Relaxed crystal structures

ScSbTe (Pnma), relaxed in r2SCAN+rVV10:
{"group": "Pnma", "cell": {"a": 7.58, "b": 4.077, "c": 9.785}, "sites": [["Sc", "4c", 0.2292, 0.25, 0.1603], ["Sb", "4c", 0.1194, 0.25, 0.4552], ["Te", "4c", 0.0698, 0.25, 0.8467]]}
